Relaxed surfaces of CaIrO3 (C2/m)

Miller indices refer to the conventional cell with roughly a = 9.9 Å, b = 3.2 Å, c = 24.2 Å, beta = 102.1°. A slab's termination, or an adsorbate's site, needn't be the most stable one. Unless it was free, the lattice is the bulk crystal's, which may come from another functional.

A (31-5) slab (30 Ca, 30 Ir and 90 O atoms, net moment 8.4 μB), relaxed in r2SCAN with the first 63 atoms held:
150
Lattice="6.8837 0 0 -1.0478 24.9746 0 0 0 27.5777" pbc="T T F"
O 4.527 11.719 11.368
O 5.084 4.911 11.86
O -0.599 15.643 11.862
Ir 3.139 5.564 12.001
Ca 5.991 7.133 12.049
O 3.727 7.436 11.979
O 6.69 2.193 12.063
Ir 4.811 2.916 12.249
O 1.222 6.12 12.204
Ir 4.288 15.403 12.249
O 0.469 24.686 12.294
O 2.932 3.638 12.434
Ca 2.584 23.673 12.448
Ir 6.484 0.267 12.496
O 4.848 23.37 12.518
O 4.539 0.92 12.637
O 2.29 15.163 12.635
O 4.048 19.087 13.13
O 6.251 11.448 13.234
O 2.587 21.494 13.181
Ca 6.052 17.628 13.32
O 1.489 17.704 13.321
Ir 2.078 19.6 13.292
Ca 4.906 21.274 13.28
Ca 1.43 10.261 13.392
Ir 4.258 11.934 13.381
O 4.847 13.831 13.351
Ca 0.284 13.907 13.353
O 0.085 20.087 13.439
O 3.749 10.041 13.492
O 2.288 12.448 13.543
O 2.845 5.64 14.035
O 4.046 16.372 14.037
O 4.451 2.922 14.238
Ir 0.9 6.293 14.176
Ca 3.752 7.862 14.224
O 1.488 8.164 14.154
Ir 2.572 3.645 14.424
O 5.867 6.849 14.379
Ir 2.049 16.132 14.424
O 6.162 0.44 14.469
O 0.693 4.367 14.609
Ca 0.345 24.402 14.623
Ir 4.245 0.996 14.671
O 2.609 24.099 14.693
O 2.3 1.649 14.812
O 0.051 15.892 14.81
O 1.809 19.815 15.305
O 4.012 12.177 15.409
O 0.348 22.223 15.356
O 2.608 14.56 15.526
Ca 4.929 14.636 15.528
O -0.75 18.433 15.496
Ca 3.813 18.356 15.495
Ir -0.161 20.329 15.467
Ca 2.667 22.003 15.455
Ca 6.075 10.99 15.567
Ir 2.019 12.663 15.556
O 4.73 20.816 15.614
O 1.51 10.77 15.667
O 0.049 13.177 15.718
O 0.606 6.369 16.21
O 1.807 17.101 16.212
O 2.401 3.023 7.211
O 3.871 0.265 7.549
O 1.682 5.656 7.492
O 2.109 21.796 7.532
Ca 3.667 4.756 7.578
Ir 0.744 3.973 7.68
Ir 2.18 1.153 7.825
O 5.819 4.636 7.879
Ca -0.145 22.025 7.986
O 0.336 2.039 8.056
O 4.587 22.772 8.07
Ir 2.774 23.436 8.122
O 0.782 24.167 8.294
O 1.616 17.649 8.796
Ca 2.579 19.774 8.758
O 0.286 19.962 8.833
O 6.035 16.185 8.91
Ir -0.249 18.075 9.019
Ca 3.66 16.219 9.054
O 4.581 18.539 9.098
O 0.442 4.055 9.672
Ca 1.401 6.186 9.716
O 1.596 14.909 9.737
O 2.008 1.384 9.815
Ir 5.412 4.825 9.842
O 6.135 6.599 9.853
O 3.514 5.353 9.967
O 2.615 23.834 10.023
Ir 0.117 2.099 10.052
Ir -0.291 14.755 10.12
O 5.15 2.886 10.259
O 0.2 22.506 10.262
Ca 4.825 22.919 10.302
Ir 0.684 24.404 10.301
O 6.71 0.133 10.473
O 4.559 14.5 10.451
O -0.64 18.338 10.946
O 4.837 20.752 11.006
O 1.58 10.788 11.085
Ca 2.601 13.157 11.056
Ir 4.31 18.872 11.102
Ca 0.293 20.502 11.092
Ca 3.769 9.59 11.249
O 0.236 13.117 11.177
Ca 1.456 16.913 11.165
O 3.734 16.973 11.151
O 2.342 19.366 11.24
Ir -0.316 11.201 11.303
O 6.081 9.363 11.362
Ir 5.471 7.014 16.311
O 6.097 8.815 16.291
O 2.209 3.632 16.418
Ca 1.482 8.529 16.402
O 3.86 1.157 16.628
Ir 0.315 4.335 16.555
O 3.692 7.592 16.553
Ir -0.179 16.889 16.584
O 5.468 5.139 16.714
Ir 1.971 1.668 16.775
Ca 5.912 0.278 16.944
O 4.726 16.666 16.957
O 0.212 24.848 17.032
O 0.176 2.426 17.062
O -0.48 20.59 17.453
Ir 4.411 21.132 17.548
O 1.738 12.89 17.599
O 3.861 19.196 17.617
Ca 0.349 22.689 17.62
O 4.901 22.983 17.642
Ir -0.256 13.399 17.713
O 0.348 15.308 17.678
Ca 2.632 15.409 17.655
O 6.081 11.553 17.81
Ca 3.853 11.754 17.786
O 4.663 13.913 17.844
Ca 1.507 19.179 17.774
O 2.5 21.518 17.754
O -0.46 17.821 18.369
Ir 4.377 17.573 18.691
O 2.503 17.452 19.096
O -0.575 13.764 19.708
Ca 0.39 16.141 19.746
Ir 4.283 14.213 19.775
O 3.638 12.348 19.923
Ca 1.476 12.757 19.911
O 4.911 16.104 19.88
O 2.422 14.745 19.997

A (10-2) slab (18 Ca, 18 Ir and 54 O atoms, net moment 4.1 μB), relaxed in r2SCAN with the first 56 atoms held:
90
Lattice="3.2055 0 0 0 27.8433 0 0 0 30.4902" pbc="T T F"
Ca 1.603 11.881 11.746
O 1.603 21.984 11.792
Ca 1.603 24.391 11.791
O 1.603 5.205 11.914
O 0 15.875 12.034
O 0 0.722 12.105
Ca 0 3.347 12.222
O 0 20.044 12.287
O 0 7.303 12.688
Ir 0 9.273 12.94
O 1.603 13.735 12.987
O 1.603 26.345 13.003
Ir 0 21.866 13.075
Ir 1.603 15.682 13.225
O 0 11.204 13.298
O 0 23.813 13.313
Ir 1.603 0.432 13.361
O 1.603 2.403 13.612
O 1.603 17.504 14.013
Ca 1.603 6.358 14.079
O 1.603 8.983 14.196
O 1.603 21.674 14.266
O 0 4.501 14.386
Ca 0 13.157 14.51
O 0 15.564 14.508
O 0 0.178 14.601
Ca 0 25.667 14.555
Ir 1.603 3.557 15.245
Ir 0 17.479 15.245
O 0 6.936 15.889
Ca 0 9.29 15.935
O 0 19.393 15.982
Ca 0 21.8 15.98
O 0 2.613 16.104
O 1.603 13.284 16.224
O 1.603 25.974 16.294
Ca 1.603 0.756 16.412
O 1.603 17.453 16.477
O 1.603 4.711 16.878
Ir 1.603 6.682 17.129
O 0 11.144 17.177
O 0 23.754 17.192
Ir 1.603 19.275 17.265
Ir 0 13.091 17.415
O 1.603 8.613 17.487
O 1.603 21.222 17.503
Ir 0 25.684 17.55
O 0 27.655 17.802
O 0 14.913 18.203
Ca 0 3.767 18.268
O 0 6.392 18.386
O 0 19.082 18.456
O 1.603 1.909 18.576
Ca 1.603 10.566 18.7
O 1.603 12.973 18.698
Ca 1.603 23.076 18.745
O 0 12.122 7.582
O 1.603 18.588 7.824
Ca 0 14.369 7.851
O 1.603 9.921 8.541
Ir 1.603 11.774 8.757
O 0 16.343 8.766
Ir 0 18.318 8.917
O 1.603 13.777 9.182
O 0 20.112 9.793
Ca 0 8.997 9.863
O 0 11.545 10.03
O 1.603 7.04 10.098
O 1.603 18.186 10.25
Ca 1.603 15.875 10.362
Ir 0 6.256 11.034
Ir 1.603 20.055 11.039
O 1.603 9.512 11.682
O 1.603 25.445 18.808
Ir 0 0.858 19.456
Ir 1.603 14.902 19.452
Ca 1.603 19.082 20.128
O 1.603 16.772 20.24
O 1.603 0.074 20.392
O 0 23.412 20.46
Ca 0 25.96 20.627
O 0 14.845 20.697
O 1.603 21.18 21.308
Ir 0 16.639 21.573
O 0 18.615 21.724
Ir 1.603 23.183 21.733
O 1.603 25.036 21.949
Ca 0 20.589 22.639
O 1.603 16.37 22.666
O 0 22.835 22.908

A (31-5) slab (30 Ca, 30 Ir and 90 O atoms, net moment 8 μB), relaxed in r2SCAN with the first 56 atoms held:
150
Lattice="6.8837 0 0 -1.0478 24.9746 0 0 0 26.1004" pbc="T T F"
O 0.527 2.18 11.061
O 2.443 21.913 11.144
Ca 0.179 22.215 11.074
Ir 3.03 23.784 11.123
O -0.116 13.705 11.262
O 1.086 24.437 11.264
O 1.642 17.629 11.756
O 0.181 20.036 11.807
O 3.845 9.99 11.86
Ca 3.646 16.17 11.946
O 5.967 16.246 11.948
Ir -0.328 18.143 11.918
Ca 2.5 19.816 11.907
Ca 5.908 8.803 12.019
Ir 1.852 10.477 12.007
O 2.441 12.373 11.978
Ca 4.762 12.449 11.979
O 1.344 8.583 12.118
O 4.563 18.629 12.065
O -0.118 10.99 12.169
O 0.439 4.183 12.662
O 1.64 14.914 12.664
Ir 5.378 4.836 12.803
O 5.966 6.707 12.781
O 2.046 1.464 12.864
Ca 1.346 6.404 12.851
O 3.461 5.391 13.005
Ir 0.167 2.187 13.05
Ir -0.357 14.674 13.05
O 2.708 23.957 13.095
O 5.171 2.909 13.236
Ca 4.823 22.944 13.25
O 0.204 22.641 13.319
Ir 0.791 24.513 13.298
O 6.778 0.191 13.439
O 4.529 14.434 13.437
O -0.597 18.358 13.931
O 1.606 10.719 14.035
O 4.826 20.765 13.982
Ca 1.407 16.899 14.121
O 3.728 16.975 14.123
Ir 4.317 18.872 14.093
Ca 0.261 20.545 14.082
Ca 3.669 9.532 14.194
Ir -0.387 11.205 14.182
O 0.202 13.102 14.153
Ca 2.523 13.178 14.154
O 2.324 19.358 14.24
O 5.988 9.312 14.293
O 4.527 11.719 14.344
O 5.084 4.911 14.837
O -0.599 15.643 14.839
O 6.69 2.193 15.039
Ir 3.139 5.564 14.978
Ca 5.991 7.133 15.026
O 3.727 7.436 14.956
O 3.759 12.451 6.976
Ca 2.478 10.445 7.371
O 1.623 8.34 7.497
Ir -0.324 8.862 7.617
O 0.252 10.658 7.559
O 6.014 7.04 7.683
Ca 3.696 7.316 7.651
O 4.537 9.443 7.834
O 4.836 2.628 8.256
Ca 6.025 4.763 8.298
O 3.8 5.172 8.252
Ir 3.06 3.402 8.555
O 5.301 24.851 8.554
O 1.182 3.934 8.681
Ir 3.755 12.824 8.701
O 4.595 21.212 8.728
Ir 4.658 0.721 8.773
O 0.167 22.409 8.782
O 2.772 1.441 8.894
Ca 2.325 21.495 8.862
Ir 5.255 22.979 8.947
O 1.937 13.105 9.141
O 3.251 23.675 9.087
O 3.848 16.953 9.644
Ca 4.827 19.07 9.644
O 2.526 19.316 9.614
Ca 0.231 11.487 9.712
Ca 1.358 8.042 9.846
O 6.148 9.25 9.817
Ir 4.188 9.706 9.828
O 4.814 11.653 9.767
Ca 5.851 15.52 9.813
O 1.318 15.573 9.804
Ir 1.973 17.422 9.832
O 3.685 7.807 9.923
O -0.064 17.871 9.919
O 2.2 10.246 9.963
O 2.69 3.41 10.522
O 3.851 14.1 10.46
Ir 0.763 4.104 10.64
Ca 3.695 5.656 10.61
O 1.447 5.939 10.611
O 4.342 0.773 10.746
O 5.759 4.665 10.781
Ir 2.406 1.438 10.883
Ir 1.851 13.996 10.881
O 4.922 23.247 10.862
Ir 4.811 2.936 15.217
O 1.248 6.101 15.238
Ir 4.319 15.352 15.22
O 0.41 24.683 15.319
O 2.875 3.6 15.355
Ir 6.454 0.269 15.46
O 4.722 23.409 15.489
Ca 2.474 23.692 15.49
O 4.527 0.963 15.579
O 2.318 15.248 15.64
O 3.97 19.102 16.137
O 6.233 11.477 16.182
O 2.484 21.541 16.178
Ir 4.197 11.926 16.269
Ca 0.318 13.828 16.288
O 4.851 13.775 16.297
O 1.356 17.696 16.333
Ir 1.981 19.642 16.273
O 0.021 20.098 16.284
Ca 4.811 21.306 16.254
Ca 5.938 17.861 16.389
O 3.643 10.032 16.487
Ca 1.343 10.278 16.456
O 2.322 12.395 16.456
O 2.918 5.673 17.013
O 4.232 16.243 16.959
O 4.445 2.933 17.206
Ir 0.914 6.369 17.153
Ca 3.844 7.853 17.239
Ir 2.559 3.652 17.327
O 6.002 6.939 17.318
O 6.035 0.44 17.419
O 1.574 8.136 17.372
Ir 2.414 16.524 17.399
Ir 4.157 0.971 17.546
O 0.869 4.497 17.547
O 2.381 1.746 17.845
O 2.37 24.176 17.848
Ca 0.144 24.585 17.803
O 1.632 19.906 18.266
Ca 2.474 22.032 18.449
O 0.155 22.308 18.417
O 5.917 18.69 18.541
Ir -0.39 20.486 18.484
O 4.546 21.008 18.603
Ca 3.692 18.903 18.73
O 2.411 16.897 19.125

A (312) slab (30 Ca, 30 Ir and 90 O atoms, net moment 8 μB), relaxed in r2SCAN with the first 64 atoms held:
150
Lattice="6.8837 0 0 0.8578 25.0341 0 0 0 27.7674" pbc="T T F"
O 5.632 5.984 11.628
O 1.788 10.501 11.578
O 2.599 1.949 11.85
O 4.063 18.116 11.802
Ir 4.769 23.525 12.018
O 4.75 3.309 12.168
O 1.01 7.877 12.243
O 5.785 14.059 12.187
Ca 5.575 8.112 12.298
O 4.347 11.715 12.267
Ca 6.668 11.775 12.315
Ir 3.787 13.633 12.348
Ca 0.907 15.492 12.381
O 3.228 15.552 12.429
Ca 2 19.155 12.397
O 1.79 13.208 12.508
O 6.565 19.39 12.452
O 2.825 23.958 12.527
Ir 2.805 3.741 12.677
O 4.118 0.284 12.846
O 3.512 9.15 12.894
O 5.787 16.766 13.118
O 1.943 21.282 13.067
O 0.888 4.06 13.176
Ca 6.562 21.565 13.196
Ir 1.519 9.447 13.307
Ir 2.239 0.744 13.433
Ir 3.817 17.075 13.559
Ca 5.657 4.957 13.669
O 6.433 9.757 13.748
O 4.447 22.463 13.689
O 3.393 5.24 13.798
O 0.36 1.205 14.02
O 1.824 17.372 13.971
Ir 2.53 22.781 14.188
O 2.511 2.565 14.338
O 5.655 7.133 14.413
O 2.108 10.971 14.437
O 3.546 13.315 14.357
Ca 3.336 7.368 14.468
Ca 4.429 11.03 14.484
Ir 1.548 12.889 14.518
Ca 5.552 14.748 14.551
O 0.989 14.807 14.598
Ca 6.645 18.41 14.567
O 4.326 18.646 14.622
O 6.435 12.463 14.678
O 7.469 23.213 14.697
Ir 0.566 2.997 14.847
O 2.737 24.574 15.016
O 1.273 8.406 15.064
O 6.587 20.538 15.237
O 5.533 3.315 15.346
O 3.548 16.022 15.287
Ca 4.323 20.821 15.366
Ir 6.164 8.703 15.477
Ir 0 0 15.603
Ir 1.578 16.331 15.728
Ca 3.418 4.213 15.839
O 4.194 9.013 15.918
O 2.208 21.719 15.859
O 1.154 4.496 15.968
O 6.469 16.628 16.141
O 5.005 0.461 16.189
O 0.376 5.781 6.495
Ir 6.835 6.087 8.111
O 5.211 5.637 8.857
O 0.417 0.418 9.002
O 3.013 18.439 9.178
O 1.464 20.954 9.155
O 1.112 6.868 9.336
Ca 3.372 6.67 9.453
O 4.831 2.635 9.635
Ir 1.403 19.237 9.567
O 6.402 18.923 9.769
Ir 6.693 2.007 9.856
O 3.19 8.789 9.917
O 6.717 12.554 10.091
O 1.122 14.845 10.115
O 6.887 3.874 10.241
Ca 0.877 9.015 10.154
Ca 2.058 12.801 10.238
Ca 3.168 16.334 10.228
Ca 4.508 19.962 10.153
O 4.084 13.922 10.346
Ir 6.117 14.347 10.284
O 5.547 16.208 10.317
Ir 7.033 24.679 10.26
O 5.052 24.698 10.403
Ir 5.027 4.459 10.533
O 5.654 9.785 10.751
O 1.17 17.583 10.896
O 4.224 21.966 10.936
O 3.11 4.869 10.971
Ca 2.025 22.444 10.957
Ir 3.803 10.129 11.138
Ir 4.504 1.474 11.269
Ca 0.99 5.662 11.438
Ir 6.076 17.803 11.371
O 6.687 23.175 11.479
Ir 7.195 22.015 16.353
O 0.309 1.797 16.52
O 3.351 6.386 16.534
Ca 1.011 6.615 16.504
O 1.303 12.557 16.512
Ca 2.114 10.208 16.603
O 6.703 10.247 16.628
Ir 6.185 12.182 16.681
O 5.667 14.134 16.727
Ca 4.333 17.701 16.691
O 4.205 11.792 16.831
Ca 3.361 14.102 16.879
O 2.069 17.859 16.854
O 5.308 22.436 16.911
Ir 5.27 2.24 17.133
O 5.875 7.631 17.21
O 7.552 23.817 17.185
O 3.472 2.678 17.469
O 1.352 15.24 17.457
Ir 3.874 7.947 17.632
Ir 5.769 24.302 17.848
O 4.591 19.6 17.864
Ir 6.263 15.636 17.96
O 6.986 21.107 18.024
Ca 1.313 3.171 18.124
O 1.895 8.133 18.12
Ca 2.124 19.957 18.055
O 6.009 3.733 18.162
O 4.378 16.094 18.299
O 5.377 0.991 18.583
O 3.354 21.824 18.607
O 4.418 9.547 18.703
Ir 3.847 11.402 18.71
O 5.878 11.853 18.679
Ir 5.07 21.39 18.726
Ca 5.491 5.746 18.811
Ca 6.78 9.413 18.797
Ca 1.017 12.975 18.822
O 1.964 10.898 18.869
O 3.251 13.187 18.993
Ca 2.214 16.723 19.013
O 3.587 6.782 19.182
O 5.393 23.243 19.322
Ir 1.686 6.499 19.423
O 6.831 16.083 19.623
Ca 6.226 18.498 19.592
O 1.421 18.616 19.578
O 6.95 7.256 19.809
O 1.786 4.788 19.853
O 5.553 20.587 20.227

A (311) slab (30 Ca, 30 Ir and 90 O atoms, net moment 7.2 μB), relaxed in r2SCAN with the first 62 atoms held:
150
Lattice="6.8837 0 0 -1.3812 24.3867 0 0 0 27.4087" pbc="T T F"
Ir 2.239 0.548 11.477
Ir 1.548 12.742 11.477
O -0.296 20.424 11.513
O 2.108 10.824 11.567
Ca 4.429 10.887 11.609
Ca 4.323 20.718 11.616
O -0.449 12.332 11.675
O 5.655 6.999 11.885
Ca 3.336 7.238 11.919
O 0.36 1.059 12.02
O 3.548 15.93 11.965
O 2.208 21.655 12.027
O 2.511 2.442 12.217
O 1.273 8.325 12.42
Ir 1.578 16.277 12.377
Ir 0.291 22.017 12.496
Ir 0.566 2.918 12.685
Ir 6.164 8.657 12.805
O -0.415 16.61 12.762
O 5.23 22.493 12.965
O 5.533 3.279 13.154
O 4.194 9.005 13.216
O 0.498 23.876 13.161
Ca 4.406 17.697 13.262
O 2.087 17.936 13.296
O 1.307 12.603 13.507
Ca 3.418 4.217 13.565
Ca 3.313 14.048 13.572
O 5.634 14.111 13.614
Ir 0 0 13.704
O 1.154 4.511 13.668
Ir -0.691 12.193 13.704
O 4.348 19.876 13.741
O -0.131 10.275 13.795
Ca 2.19 10.339 13.837
Ca 2.084 20.169 13.844
O 4.196 11.784 13.902
O 3.416 6.45 14.112
Ca 1.097 6.69 14.146
O 5.005 0.511 14.248
O 1.309 15.382 14.192
O -0.031 21.107 14.255
O 0.272 1.894 14.444
O 5.918 7.777 14.647
Ir -0.661 15.729 14.604
Ir 4.936 21.469 14.723
Ir 5.211 2.37 14.913
Ir 3.925 8.109 15.032
O 4.23 16.062 14.989
O 2.991 21.945 15.192
O 3.294 2.731 15.381
O 1.955 8.457 15.444
O 5.142 23.328 15.388
Ca 2.167 17.149 15.49
O -0.152 17.388 15.524
O 5.952 12.055 15.734
Ca 1.179 3.669 15.793
Ca 1.074 13.5 15.799
O 3.395 13.563 15.842
O 5.799 3.962 15.896
Ir 3.954 11.645 15.932
Ir 3.264 23.839 15.932
O -0.928 19.785 7.649
O 4.802 2.203 7.754
O 0.794 17.338 7.923
Ir -0.829 18.126 8.242
Ir 4.951 4.022 8.42
O 4.153 17.867 8.517
O 3.049 4.158 8.63
O 2.61 23.688 8.587
Ca 2.246 18.909 8.807
O 5.997 5.534 8.924
Ca 0.952 15.285 9.12
Ir 4.34 1.059 9.222
O 5.765 13.801 9.19
O 3.31 15.165 9.217
O 1.727 20.996 9.239
Ca 1.389 5.551 9.334
O 4.472 11.516 9.327
Ca -0.499 21.546 9.257
Ir 3.884 13.316 9.398
O 0.996 7.702 9.457
Ca -0.186 11.744 9.463
O 1.852 12.872 9.458
O 2.47 1.523 9.737
Ca 5.606 7.832 9.724
O 5.847 16.617 9.685
O 4.292 22.054 9.837
O 4.717 2.909 10.051
Ir 2.462 22.528 10.148
O 3.448 8.752 10.216
Ir 3.867 16.842 10.161
Ir 2.774 3.383 10.456
Ir 1.591 9.138 10.578
O 1.864 17.198 10.557
O 0.533 23.061 10.723
O 0.853 3.854 10.906
O -0.427 9.556 10.94
O 2.716 24.357 10.924
O 4.389 18.491 11.124
O 3.308 5.157 11.226
Ca -0.161 18.264 11.168
Ca 5.648 4.763 11.292
O 3.519 13.14 11.304
O 1.012 14.663 11.349
Ca 5.618 14.694 11.392
Ca -0.116 9.692 16.017
O 4.49 9.723 16.06
O 1.983 11.246 16.104
Ca -0.145 19.624 16.117
Ca 5.664 6.123 16.241
O 2.194 19.229 16.183
O 1.114 5.896 16.285
O 2.787 0.03 16.484
O 5.93 14.831 16.468
O 4.65 20.532 16.502
O 4.97 1.326 16.685
Ir 3.911 15.249 16.831
O 3.638 7.188 16.852
Ir 2.728 21.003 16.953
Ir 1.636 7.544 17.248
O 2.055 15.635 17.193
Ir 3.041 1.858 17.26
O 0.785 21.478 17.358
O 1.211 2.333 17.572
O -0.344 7.769 17.724
Ca -0.103 16.555 17.685
O 3.032 22.864 17.672
Ca 5.688 12.642 17.946
Ir 1.618 11.071 18.01
O 3.651 11.515 17.951
O 4.507 16.685 17.951
O 1.031 12.871 18.082
Ca 4.114 18.836 18.074
Ca 6.002 2.84 18.151
O 3.776 3.391 18.17
O 2.192 9.222 18.191
O -0.263 10.585 18.219
Ir 1.163 23.327 18.187
Ca 4.551 9.102 18.289
O -0.494 18.853 18.485
Ca 3.257 5.478 18.602
O 2.893 0.698 18.822
O 2.454 20.229 18.779
O 1.349 6.519 18.892
Ir 0.552 20.365 18.989
Ir 6.331 6.261 19.167
O 4.709 7.048 19.486
O 0.7 22.184 19.654
O 6.431 4.601 19.76

A (11-3) slab (24 Ca, 24 Ir and 72 O atoms), relaxed in r2SCAN:
120
Lattice="5.1803 0 0 -2.6056 24.8636 0 0 0 26.7029" pbc="T T F"
O -0.982 18.978 6.268
O 0.497 5.672 7.66
Ir -1.626 18.507 7.771
O -0.078 15.03 7.952
O 2.922 16.701 8.132
O 3.331 1.545 8.242
Ca 3.66 6.289 8.171
O 0.294 22.846 8.403
O 2.723 11.683 8.49
Ir 0.815 24.592 8.6
Ca 1.653 9.751 8.661
O 2.655 4.52 8.783
O 1.959 19.165 8.789
Ca 1.085 13.18 8.933
O 1.989 7.496 9.029
Ca 0.857 16.962 9.039
Ir 2.075 2.667 9.131
Ir -1.522 15.182 9.086
Ca 0.261 20.69 9.252
Ir 1.145 5.641 9.389
O 0.008 11.01 9.444
Ca -1.822 23.515 9.48
O 1.264 0.979 9.748
O -0.972 18.721 9.693
O 0.609 3.802 9.98
O -0.91 13.518 10.01
O -1.84 21.309 10.097
O 1.87 15.154 10.232
O -0.44 6.578 10.31
Ir 3.507 11.731 10.276
O 1.122 24.855 10.458
O 2.816 9.948 10.588
Ir 2.578 19.525 10.659
O -1.041 16.055 10.8
O 2.645 2.712 11.028
O 1.765 17.724 11.042
Ca 2.892 7.739 11.127
O 1.896 12.518 11.261
O 1.665 5.645 11.378
Ir 2.186 0.8 11.486
O 0.877 20.312 11.547
Ca 0.74 10.507 11.58
O -1.135 23.843 11.585
Ir 1.179 3.726 11.929
Ca 0.212 14.187 11.875
Ir 2.502 16.103 11.937
Ca -0.307 18.032 11.98
O 0.926 8.36 12.105
Ca -0.923 21.741 12.218
Ir 0.095 6.618 12.283
O -0.998 11.909 12.255
O 0.709 1.801 12.48
O -2.045 19.754 12.593
Ca 2.095 24.541 12.552
O -0.276 4.74 12.829
O 3.273 14.482 12.811
O 0.837 16.143 13.105
O 2.149 22.338 13.117
Ir 2.514 12.684 13.183
O 3.75 7.494 13.316
O 2.865 0.869 13.387
Ir 1.496 20.543 13.52
O 1.861 10.888 13.585
O 3.173 17.084 13.598
O 1.711 3.623 13.874
O 0.736 18.745 13.892
O 0.875 13.472 14.11
O 0.725 6.562 14.223
Ca 1.914 8.686 14.151
Ir 1.34 1.745 14.419
O -0.173 21.317 14.448
Ca -0.247 11.486 14.485
O 0.509 0.003 14.598
Ca -0.864 15.195 14.723
Ir 0.256 4.637 14.774
Ir 1.508 17.123 14.766
Ca -1.383 19.039 14.828
O -0.035 9.384 15.118
Ca -1.911 22.719 15.123
Ir -0.751 7.563 15.217
O 3.132 12.915 15.156
O -0.23 2.718 15.324
O 2.114 20.708 15.442
Ca 3.723 0.624 15.576
O 3.97 5.651 15.675
O 2.245 15.503 15.661
O -0.13 17.172 15.903
Ir 1.432 13.702 16.044
O 1.193 23.279 16.115
O 2.887 8.371 16.245
O 1.874 1.785 16.393
Ir 0.503 21.496 16.427
O 2.14 18.073 16.471
O 0.669 11.917 16.606
O 0.826 4.561 16.723
O -0.261 19.709 16.693
O 0.171 7.384 16.955
O -0.199 14.506 17.01
Ca 0.651 9.711 17.223
Ir 0.29 2.722 17.314
O -1.179 22.216 17.259
Ca 3.748 12.537 17.451
Ir 4.54 5.696 17.572
Ir 0.352 18.045 17.617
O 4.627 0.867 17.674
Ca 3.153 16.265 17.664
Ca 2.925 20.047 17.77
O 3.96 3.843 17.92
O 2.05 14.062 17.914
Ca 2.357 23.476 18.041
Ir 3.195 8.635 18.103
O 1.286 21.544 18.213
O 3.716 10.38 18.3
Ca 2.955 2.074 18.532
O 3.285 6.818 18.461
O 1.087 16.526 18.57
O -1.093 18.196 18.751
Ir 0.455 14.719 18.932
O 0.938 2.691 19.043
O -0.188 14.249 20.434
